Relaxed surfaces of InTaO2 (P63/mmc)

Miller indices refer to the conventional cell with roughly a = 2.9 Å, c = 14.2 Å. A slab's termination, or an adsorbate's site, needn't be the most stable one. Unless it was free, the lattice is the bulk crystal's, which may come from another functional.

A (0001) slab (4 In, 8 O and 4 Ta atoms), relaxed in r2SCAN+rVV10:
16
Lattice="2.9508 0 0 0 5.1109 0 0 0 29.2277" pbc="T T F"
In 0 3.763 7.892
O 0 5.087 9.736
O 1.475 2.577 9.751
Ta 1.475 0.853 10.99
Ta 0 3.401 11.048
O 0 0.01 12.266
O 1.475 2.537 12.281
In 0 0.002 14.595
In 1.475 2.553 14.633
O 0 0.018 16.947
O 1.475 2.545 16.961
Ta 0 1.702 18.237
Ta 1.475 4.265 18.18
O 1.475 2.579 19.492
O 0 5.089 19.477
In 1.475 3.904 21.336

A (10-14) slab (12 In, 24 O and 12 Ta atoms), relaxed in r2SCAN+rVV10:
48
Lattice="2.9508 0 0 0 17.6002 0 0 0 26.7648" pbc="T T F"
O 0.012 10.652 7.282
Ta 1.487 12.028 7.439
In 0.011 16.963 7.472
O 0.012 1.576 7.68
In 1.487 7.585 7.715
O 0.012 12.725 8.666
Ta 1.488 2.31 8.887
O 0.012 3.718 8.935
O 1.488 9.17 9.386
Ta 0.012 10.666 9.464
O 1.488 0.355 9.625
In 0.012 5.748 9.929
In 0.012 14.944 9.975
O 1.488 11.209 10.838
Ta 0.012 0.881 11.03
O 1.488 2.394 10.992
O 0.012 7.691 11.452
Ta 1.488 9.195 11.512
O 0.012 16.502 11.696
In 1.487 4.345 12.226
In 1.487 13.227 12.243
O 0.012 9.746 12.922
O 0.012 0.954 13.12
Ta 1.487 17.035 13.111
O 1.488 6.222 13.548
Ta 0.012 7.741 13.556
O 1.487 15.03 13.745
In 0.012 2.833 14.438
In 0.011 11.549 14.424
O 1.488 8.274 14.971
Ta 0.012 15.581 15.156
O 1.487 17.085 15.215
Ta 1.488 6.295 15.637
O 0.013 4.782 15.675
O 0.012 13.567 15.83
In 1.488 1.429 16.734
In 1.487 9.832 16.693
O 0.012 6.821 17.043
Ta 1.487 14.11 17.204
O 0.012 15.607 17.281
O 1.488 3.457 17.732
Ta 0.013 4.866 17.78
O 1.487 12.052 18.003
In 0.013 17.194 18.949
O 1.489 5.599 18.988
In 1.499 7.812 19.195
Ta 0.011 12.749 19.229
O 1.487 14.125 19.386

A (10-10) slab (10 In, 20 O and 10 Ta atoms), relaxed in r2SCAN+rVV10:
40
Lattice="2.9508 0 0 0 14.3277 0 0 0 26.8253" pbc="T T F"
Ta 0 10.746 7.644
In 1.475 0.242 7.834
In 1.475 6.922 7.834
O 1.475 9.497 8.304
O 1.475 11.995 8.304
O 1.475 2.362 8.429
O 1.475 4.802 8.429
Ta 0 3.582 9.13
Ta 1.475 10.746 10.088
In 0 0.032 10.677
In 0 7.132 10.677
O 0 2.35 10.838
O 0 4.814 10.838
O 0 9.5 10.894
O 0 11.991 10.894
Ta 1.475 3.582 11.706
Ta 0 10.746 12.599
In 1.475 0 13.413
O 1.475 2.325 13.386
O 1.475 4.839 13.386
In 1.475 7.164 13.413
O 1.475 9.489 13.44
O 1.475 12.002 13.44
Ta 0 3.582 14.226
Ta 1.475 10.746 15.119
O 0 2.337 15.932
O 0 4.827 15.932
O 0 9.514 15.987
O 0 11.978 15.987
In 0 7.196 16.149
In 0 14.296 16.149
Ta 1.475 3.582 16.737
Ta 0 10.746 17.695
O 1.475 9.526 18.396
O 1.475 11.966 18.396
O 1.475 2.333 18.521
O 1.475 4.831 18.521
In 1.475 7.406 18.992
In 1.475 14.085 18.992
Ta 0 3.582 19.181

A (10-17) slab (28 In, 56 O and 28 Ta atoms), relaxed in r2SCAN+rVV10:
112
Lattice="5.9015 0 0 1.4754 22.9187 0 0 0 26.0828" pbc="T T F"
O 4.422 20.506 7.17
In 1.47 5.234 7.262
O 4.43 8.441 7.519
O 1.48 8.379 7.58
In 4.42 16.014 7.846
O 2.946 11.283 8.146
O 5.905 11.281 8.147
In 1.47 15.344 8.07
Ta 2.958 9.472 8.341
Ta 5.902 9.47 8.339
O 5.852 18.352 8.55
Ta 2.996 20.378 8.493
Ta 5.852 20.379 8.492
O 1.473 21.686 8.509
O 2.994 18.35 8.551
In 4.48 2.885 8.731
In 1.544 2.563 8.945
O 2.929 5.946 9.155
O 5.932 5.948 9.153
In 2.975 13.066 9.5
In 5.875 13.06 9.5
Ta 4.429 7.326 9.693
Ta 1.481 7.371 9.728
O 1.479 9.509 9.788
O 4.429 9.479 9.778
In 4.416 22.887 9.907
Ta 1.471 18.423 10.018
O 1.471 16.324 10.121
O 4.424 16.358 10.128
Ta 4.425 18.468 10.088
In 5.82 0.551 10.499
O 2.899 19.89 10.49
O 5.946 19.897 10.485
O 4.434 3.91 10.739
O 1.483 3.901 10.752
Ta 2.955 5.358 11.202
Ta 5.908 5.361 11.197
O 2.967 7.458 11.213
O 5.895 7.458 11.211
In 1.474 11.198 11.495
In 4.425 11.17 11.517
Ta 5.897 16.466 11.646
Ta 2.949 16.46 11.651
O 2.946 14.373 11.763
O 5.9 14.384 11.783
O 1.471 17.919 12.055
O 4.425 17.923 12.096
In 2.954 21.51 12.201
In 5.879 21.465 12.263
O 2.955 1.946 12.41
O 5.903 1.926 12.38
O 1.478 5.474 12.71
O 4.434 5.471 12.705
Ta 1.491 3.364 12.825
Ta 4.419 3.363 12.819
In 2.951 8.957 13.041
In 5.902 8.957 13.041
Ta 1.483 14.551 13.264
Ta 4.411 14.55 13.258
O 1.467 12.443 13.378
O 4.424 12.44 13.373
O 2.947 15.968 13.673
O 5.9 15.988 13.703
In 1.498 19.368 13.82
In 4.423 19.323 13.882
O 2.951 22.91 13.987
O 5.906 22.914 14.028
O 2.956 3.541 14.319
O 5.903 3.53 14.3
Ta 5.906 1.448 14.437
Ta 2.952 1.454 14.431
In 1.476 6.744 14.566
In 4.427 6.716 14.588
O 2.935 10.456 14.87
O 5.909 10.457 14.872
Ta 2.946 12.556 14.881
Ta 5.895 12.553 14.886
O 1.468 14.005 15.344
O 4.419 14.013 15.331
In 5.983 17.363 15.584
O 1.431 20.936 15.597
O 4.477 20.943 15.593
O 1.478 1.556 15.954
O 4.43 1.591 15.962
Ta 2.952 22.364 15.995
Ta 5.906 22.41 16.065
In 2.961 17.946 16.176
O 1.472 8.435 16.305
O 4.423 8.405 16.295
Ta 4.42 10.543 16.355
Ta 1.472 10.588 16.39
In 2.927 4.848 16.582
In 5.928 4.854 16.583
O 2.973 11.968 16.928
O 5.871 11.966 16.929
In 4.358 15.351 17.138
In 1.422 15.029 17.351
O 1.525 22.481 17.533
O 4.383 22.483 17.532
O 5.904 19.147 17.574
Ta 1.525 20.454 17.591
Ta 4.381 20.455 17.59
Ta 2.943 8.442 17.742
Ta 5.901 8.444 17.744
O 2.955 6.631 17.936
O 5.898 6.633 17.936
In 4.432 2.571 18.012
In 1.481 1.9 18.237
O 4.422 9.535 18.503
O 1.472 9.473 18.564
In 4.431 12.68 18.821
O 2.955 20.327 18.913

A (10-13) slab (20 In, 40 O and 20 Ta atoms), relaxed in r2SCAN+rVV10:
80
Lattice="5.9015 0 0 1.4754 16.2498 0 0 0 26.228" pbc="T T F"
In 1.263 7.763 7.005
O 4.422 12.19 7.404
O 2.953 2.802 7.717
In 4.409 14.556 7.765
O 5.901 1.384 7.865
In 1.458 15.282 7.993
O 1.469 9.748 8.342
O 4.425 9.743 8.369
Ta 2.974 11.19 8.438
Ta 5.869 11.199 8.44
O 5.906 3.79 8.727
Ta 1.432 2.398 8.854
Ta 4.472 2.401 8.856
In 5.884 6.144 9.349
In 2.986 6.474 9.364
O 1.475 11.818 9.689
O 4.421 11.804 9.824
O 1.477 0.673 9.902
O 4.427 0.675 9.902
Ta 4.431 9.853 10.544
O 2.944 8.35 10.629
O 5.907 8.373 10.646
Ta 1.467 9.856 10.552
In 4.431 14.046 10.749
In 1.481 14.047 10.758
O 1.474 2.936 10.858
O 4.431 2.939 10.859
Ta 5.905 1.435 11.236
Ta 2.952 1.459 11.167
In 1.478 5.117 11.866
In 4.421 5.093 11.873
O 2.949 10.545 11.861
O 5.901 10.557 11.869
O 1.477 15.862 12.184
O 4.428 15.871 12.157
Ta 2.94 8.655 12.75
Ta 5.91 8.659 12.743
O 1.474 7.152 12.98
O 4.424 7.157 12.952
In 2.951 12.633 13.114
In 5.902 12.633 13.114
O 2.952 1.865 13.248
O 5.904 1.86 13.275
Ta 1.486 0.362 13.478
Ta 4.418 0.357 13.485
O 4.425 9.404 14.044
O 1.474 9.395 14.071
In 2.948 3.899 14.362
In 5.907 3.923 14.355
O 2.952 14.721 14.367
O 5.902 14.709 14.358
Ta 4.422 7.581 14.992
Ta 1.475 7.557 15.061
O 2.952 6.08 15.37
O 5.897 6.077 15.369
In 1.47 11.22 15.479
In 4.421 11.219 15.47
O 4.42 0.643 15.582
O 1.482 0.667 15.599
Ta 1.471 15.413 15.683
Ta 4.435 15.41 15.676
O 2.949 8.343 16.326
O 5.901 8.342 16.326
O 1.48 13.462 16.404
O 4.427 13.448 16.539
In 1.44 2.542 16.864
In 4.443 2.872 16.879
Ta 2.994 6.618 17.374
Ta 5.855 6.615 17.372
O 4.421 5.226 17.501
Ta 2.928 14.076 17.79
Ta 5.934 14.067 17.788
O 1.476 15.523 17.859
O 4.433 15.518 17.886
In 4.444 9.984 18.235
O 4.426 7.632 18.363
O 1.474 6.214 18.511
In 1.492 10.71 18.463
O 1.479 13.076 18.824
In 3.164 1.253 19.223

A (10-12) slab (10 In, 20 O and 10 Ta atoms), relaxed in r2SCAN+rVV10:
40
Lattice="2.9508 0 0 0 15.212 0 0 0 27.781" pbc="T T F"
O 0 1.76 7.806
O 0 4.172 8.307
In 0 6.373 8.446
In 1.475 14.659 8.469
Ta 1.475 2.806 8.682
Ta 1.475 10.246 9.479
O 0 8.865 9.708
O 1.475 1.179 10.024
O 0 11.238 10.49
O 1.475 3.548 10.676
Ta 0 2.128 11.194
In 1.475 5.822 11.252
In 0 13.618 11.295
Ta 0 9.481 11.807
O 1.475 8.042 12.173
O 0 0.439 12.418
O 1.475 10.41 12.967
O 0 2.828 13.169
Ta 1.475 1.375 13.595
In 0 5.03 13.89
In 1.475 12.636 13.89
Ta 1.475 8.686 14.185
O 0 7.232 14.612
O 1.475 14.863 14.814
O 0 9.622 15.363
O 1.475 2.019 15.608
Ta 0 0.579 15.974
In 1.475 4.239 16.529
In 0 11.655 16.486
Ta 0 7.933 16.587
O 1.475 6.513 17.105
O 0 14.035 17.291
O 1.475 8.882 17.757
O 0 1.196 18.073
Ta 1.475 15.026 18.302
Ta 1.475 7.254 19.099
In 0 3.687 19.335
In 1.475 10.613 19.312
O 0 5.888 19.474
O 0 8.3 19.975

A (10-16) slab (24 In, 48 O and 24 Ta atoms), relaxed in r2SCAN+rVV10:
96
Lattice="5.9015 0 0 0 20.985 0 0 0 24.2053" pbc="T T F"
O 2.954 1.756 6.216
In 2.953 18.106 7.306
In 4.426 6.988 7.45
O 0.004 10.679 7.444
O 2.956 10.681 7.442
Ta 1.529 1.717 7.545
Ta 4.382 1.72 7.544
O 0.005 3.026 7.48
In 1.485 6.979 7.454
In 0.003 17.61 7.527
O 1.523 20.685 7.754
O 4.387 20.687 7.752
O 1.478 13.575 7.87
O 4.434 13.577 7.876
Ta 1.48 11.778 8.168
Ta 4.431 11.779 8.169
In 2.954 4.334 8.782
In 4.404 15.423 9.145
In 1.496 15.417 9.153
Ta 0.002 20.863 9.204
In 5.897 4.941 9.305
O 1.482 8.317 9.294
O 4.429 8.318 9.294
Ta 2.957 20.91 9.264
O 0.004 18.774 9.465
O 2.954 18.806 9.473
O 1.432 1.371 9.573
O 4.477 1.374 9.568
O 0.005 11.903 9.608
O 2.954 11.903 9.608
Ta 0.005 9.765 9.703
Ta 2.955 9.765 9.706
Ta 1.48 19.021 10.986
Ta 4.429 19.028 10.977
O 0.002 6.451 11.086
O 2.957 6.472 11.115
In 1.49 3.101 11.176
In 4.422 3.092 11.208
O 1.478 10.016 11.183
O 4.432 10.017 11.184
In 0 13.671 11.235
O 1.479 16.95 11.237
In 2.957 13.648 11.258
O 4.431 16.962 11.252
O 0.003 20.509 11.273
O 2.956 20.515 11.311
Ta 1.489 7.92 11.426
Ta 4.422 7.922 11.426
Ta 0.013 17.236 12.726
Ta 2.946 17.238 12.726
O 1.479 4.642 12.842
In 0.013 1.082 12.943
O 4.432 4.648 12.88
O 0.004 8.195 12.9
O 2.956 8.207 12.915
In 1.478 11.511 12.894
In 4.435 11.488 12.917
In 2.945 1.073 12.975
O 0.002 15.141 12.969
O 2.956 15.142 12.969
O 1.477 18.686 13.038
O 4.432 18.707 13.066
Ta 0.006 6.129 13.175
Ta 2.954 6.137 13.166
Ta 1.48 15.395 14.446
Ta 4.43 15.394 14.449
O 1.48 13.257 14.545
O 4.43 13.256 14.544
O 3.002 2.802 14.579
O 5.86 2.798 14.584
O 1.48 6.352 14.679
O 4.431 6.383 14.688
In 4.439 20.219 14.847
Ta 1.477 4.248 14.888
Ta 4.433 4.294 14.949
O 0.006 16.841 14.858
O 2.953 16.842 14.858
In 0.031 9.737 15.008
In 2.94 9.742 14.999
In 1.481 20.824 15.368
Ta 0.003 13.381 15.983
Ta 2.954 13.381 15.984
O 0.003 11.582 16.276
O 2.959 11.584 16.282
O 0.048 4.469 16.4
O 2.912 4.472 16.398
Ta 0.052 2.452 16.608
Ta 2.906 2.455 16.607
In 4.433 7.548 16.625
O 4.43 1.146 16.669
O 1.478 14.476 16.712
O 4.43 14.479 16.709
In 0.009 18.173 16.702
In 2.949 18.182 16.696
In 1.483 7.064 16.841
O 1.48 2.414 17.936

A (11-24) slab (16 In, 32 O and 16 Ta atoms), relaxed in r2SCAN+rVV10:
64
Lattice="5.1109 0 0 0 15.4955 0 0 0 25.4089" pbc="T T F"
In 2.544 7.126 7.458
In 2.567 14.874 7.458
O 0.022 1.823 7.608
O 5.089 9.571 7.608
Ta 1.393 3.013 7.986
Ta 3.717 10.761 7.986
O 0.032 4.239 8.466
O 5.079 11.986 8.466
O 2.566 1.485 8.686
O 2.545 9.233 8.686
In 5.097 6.577 8.91
In 0.013 14.325 8.91
Ta 4.221 2.562 9.323
Ta 0.89 10.31 9.323
O 2.553 3.758 9.52
O 2.557 11.506 9.52
O 5.087 0.927 10.231
O 0.024 8.675 10.231
In 2.546 6.066 10.51
In 2.565 13.814 10.51
Ta 1.681 2.078 10.679
Ta 3.43 9.826 10.679
O 5.082 3.259 11.07
O 0.029 11.007 11.07
O 2.51 0.418 11.573
O 2.601 8.166 11.573
Ta 4.222 1.593 12.023
In 5.108 5.503 11.974
Ta 0.889 9.341 12.023
In 0.003 13.251 11.974
O 2.512 2.78 12.434
O 2.599 10.528 12.434
O 0.043 7.658 12.975
O 5.068 15.406 12.975
Ta 1.666 1.098 13.386
In 2.559 4.935 13.435
Ta 3.445 8.845 13.386
In 2.552 12.683 13.435
O 5.065 2.272 13.836
O 0.045 10.02 13.836
O 2.585 7.179 14.339
O 2.526 14.927 14.339
Ta 4.236 0.613 14.73
Ta 0.875 8.36 14.73
In 0.009 4.372 14.899
In 5.102 12.12 14.899
O 2.531 1.763 15.178
O 2.58 9.511 15.178
O 0.002 6.68 15.889
O 5.109 14.428 15.889
Ta 1.666 0.128 16.086
Ta 3.445 7.876 16.086
In 2.569 3.861 16.499
In 2.542 11.609 16.499
O 0.01 1.205 16.723
O 5.101 8.953 16.723
O 2.524 6.2 16.943
O 2.587 13.948 16.943
Ta 1.162 7.426 17.423
Ta 3.949 15.173 17.423
O 2.577 0.867 17.801
O 2.534 8.615 17.801
In 0.011 3.312 17.951
In 5.1 11.06 17.951

A (11-20) slab (16 In, 32 O and 16 Ta atoms), relaxed in r2SCAN+rVV10:
64
Lattice="5.1109 0 0 0 14.3277 0 0 0 25.2277" pbc="T T F"
In 2.555 0 6.817
In 2.555 7.164 6.817
O 2.606 2.311 7.636
Ta 3.992 3.582 7.624
O 2.606 4.853 7.636
O 2.505 9.475 7.636
Ta 1.119 10.746 7.624
O 2.505 12.017 7.636
In 0 0 8.51
In 0 7.164 8.51
O 0.018 2.375 8.838
O 0.018 4.789 8.838
O 5.093 9.538 8.838
O 5.093 11.953 8.838
Ta 1.683 3.582 9.018
Ta 3.428 10.746 9.018
In 2.555 0 10.17
In 2.555 7.164 10.17
O 2.543 2.342 10.425
O 2.543 4.822 10.425
O 2.568 9.506 10.425
O 2.568 11.986 10.425
Ta 4.261 3.582 10.46
Ta 0.85 10.746 10.46
In 0 0 11.83
In 0 7.164 11.83
O 5.088 2.328 11.873
Ta 1.685 3.582 11.888
O 5.088 4.836 11.873
O 0.023 9.492 11.873
Ta 3.426 10.746 11.888
O 0.023 12 11.873
Ta 4.24 3.582 13.339
Ta 0.871 10.746 13.339
In 2.555 0 13.397
O 2.533 2.328 13.354
O 2.533 4.836 13.354
In 2.555 7.164 13.397
O 2.578 9.492 13.354
O 2.578 12 13.354
O 5.098 2.342 14.803
Ta 1.705 3.582 14.767
O 5.098 4.822 14.803
O 0.013 9.506 14.803
Ta 3.406 10.746 14.767
O 0.013 11.986 14.803
In 0 0 15.057
In 0 7.164 15.057
Ta 4.238 3.582 16.209
Ta 0.873 10.746 16.209
O 2.573 2.375 16.389
O 2.573 4.789 16.389
O 2.537 9.538 16.389
O 2.537 11.953 16.389
In 2.555 0 16.717
In 2.555 7.164 16.717
O 0.051 2.311 17.592
Ta 1.437 3.582 17.604
O 0.051 4.853 17.592
O 5.06 9.475 17.592
Ta 3.674 10.746 17.604
O 5.06 12.017 17.592
In 0 0 18.41
In 0 7.164 18.41

A (21-32) slab (24 In, 48 O and 24 Ta atoms), relaxed in r2SCAN+rVV10:
96
Lattice="7.807 0 0 -2.2306 14.4574 0 0 0 26.7231" pbc="T T F"
In 0.036 7.049 7.477
In 2.81 14.435 7.598
O -0.069 2.052 7.688
O -0.048 4.601 7.889
Ta 1.287 3.274 8.001
Ta -1.537 10.526 8.492
O 5.002 2.018 8.575
In 5.04 6.721 8.603
O -0.128 9.237 8.622
In 0.071 14.058 8.729
O 5.006 4.507 8.835
Ta 6.542 3.24 8.942
O -0.1 11.756 8.883
O 2.261 2.005 9.261
Ta 3.534 10.456 9.366
O 2.247 4.4 9.477
O 5.06 9.186 9.48
In 5.085 14.163 9.543
In 2.259 6.745 9.564
O 5.071 11.678 9.743
Ta 3.914 3.153 9.88
O 2.254 9.134 10.161
Ta 0.545 10.337 10.245
O 7.231 1.858 10.373
O 2.257 11.553 10.459
O -0.571 4.317 10.62
In -0.544 6.653 10.717
Ta 1.101 3.059 10.818
In 2.285 13.96 10.798
Ta 5.615 10.247 11.23
O 4.43 1.749 11.315
O -0.515 8.973 11.362
O 4.427 4.232 11.581
O -0.508 11.443 11.638
Ta 6.111 2.957 11.772
In 4.442 6.555 11.807
In -0.566 13.812 11.827
Ta 2.8 10.138 12.138
O 1.641 1.644 12.226
O 4.463 8.863 12.286
O 1.639 4.138 12.501
O 4.461 11.353 12.575
Ta 3.319 2.855 12.698
In 4.468 13.676 12.838
In 1.667 6.436 12.859
Ta 0.04 10.03 13.088
O 6.647 1.527 13.225
O 1.715 8.748 13.215
O 6.649 4.032 13.508
O 1.717 11.252 13.498
Ta 0.518 2.75 13.635
In 6.698 6.344 13.864
In 1.666 13.561 13.885
Ta 5.045 9.925 14.025
O 3.904 1.427 14.149
O -1.082 8.642 14.222
O 3.902 3.917 14.437
O -1.083 11.136 14.497
Ta 5.565 2.642 14.585
In 3.923 6.224 14.916
In -1.107 13.425 14.896
Ta 2.253 9.822 14.951
O 1.066 1.337 15.085
O 3.938 8.547 15.142
O 1.073 3.806 15.361
O 3.934 11.031 15.408
Ta 2.75 2.532 15.493
Ta -0.543 9.72 15.905
In 3.849 13.277 15.925
In 1.102 6.126 16.006
O 1.129 8.462 16.103
O 6.107 1.226 16.264
O 1.134 10.921 16.35
Ta 0.012 2.442 16.478
O 6.11 3.645 16.562
Ta 4.45 9.626 16.843
O 3.294 1.101 16.98
O 3.304 3.594 17.243
In 6.105 6.035 17.159
O 6.117 8.38 17.246
In 1.049 13.074 17.18
Ta 4.83 2.324 17.357
O 6.104 10.775 17.462
O 0.658 1.024 17.84
Ta 1.823 9.539 17.781
O 3.359 8.273 17.888
In -1.744 13.179 17.994
O 0.686 3.543 18.101
In 3.325 6.059 18.12
O 3.363 10.761 18.148
Ta 2.094 2.254 18.232
Ta -0.729 9.506 18.723
O 0.606 8.178 18.834
O 0.627 10.728 19.035
In 3.324 12.802 19.125
In 0.521 5.731 19.246

A (10-11) slab (20 In, 40 O and 20 Ta atoms), relaxed in r2SCAN+rVV10:
80
Lattice="5.9015 0 0 1.4754 14.5538 0 0 0 27.4787" pbc="T T F"
In 4.394 0.873 6.823
O 5.899 10.335 7.371
O 5.846 2.327 7.944
O 3.006 2.308 7.973
In 2.948 6.857 8.027
O 2.934 4.709 8.44
O 5.913 4.754 8.428
In 5.903 7.06 8.448
Ta 1.441 10.482 8.66
Ta 4.457 10.487 8.661
Ta 1.459 3.365 8.843
Ta 4.438 3.421 8.897
O 2.952 9.215 9.089
O 2.949 11.655 9.457
In 2.951 14.254 9.474
O 5.901 11.686 9.568
In 5.897 14.151 9.707
O 1.479 1.86 10.319
O 4.424 1.87 10.349
O 1.481 4.262 10.761
O 4.422 4.283 10.805
In 1.498 6.552 11.049
In 4.406 6.572 11.057
Ta 2.949 10.184 11.113
Ta 5.902 10.184 11.064
Ta 2.948 2.907 11.43
Ta 5.906 2.913 11.411
O 1.477 8.833 11.708
O 4.423 8.834 11.708
O 1.48 11.315 12.06
O 4.419 11.313 12.059
In 1.494 13.671 12.371
In 4.416 13.657 12.409
O 2.953 1.393 12.866
O 5.9 1.394 12.866
O 2.95 3.867 13.277
O 5.904 3.866 13.275
Ta 1.476 9.819 13.574
Ta 4.424 9.818 13.573
In 5.902 6.153 13.716
In 2.95 6.158 13.763
Ta 1.475 2.491 13.904
Ta 4.429 2.493 13.906
O 2.949 8.444 14.203
O 5.903 8.443 14.201
O 2.952 10.916 14.612
O 5.899 10.917 14.613
In 2.932 13.193 15.108
In 5.912 13.207 15.069
O 1.47 0.996 15.419
O 4.433 0.998 15.42
O 1.474 3.477 15.77
O 4.429 3.477 15.771
Ta 5.904 9.403 16.049
Ta 2.947 9.398 16.068
Ta 2.951 2.126 16.415
Ta 5.903 2.126 16.366
In 4.446 5.739 16.422
In 1.453 5.758 16.43
O 1.47 8.048 16.717
O 4.431 8.028 16.674
O 4.429 10.44 17.13
O 1.472 10.451 17.16
In 4.431 12.713 17.771
O 2.951 0.625 17.911
O 5.904 0.655 18.022
In 1.475 12.611 18.005
O 5.9 3.095 18.389
Ta 1.492 8.946 18.636
Ta 4.414 8.889 18.582
Ta 1.51 1.828 18.818
Ta 4.396 1.823 18.818
In 2.95 5.25 19.031
O 5.918 7.601 19.039
O 2.939 7.556 19.051
In 5.904 5.453 19.451
O 3.006 9.983 19.534
O 5.847 10.002 19.506
O 2.953 1.975 20.107
In 4.458 11.438 20.656
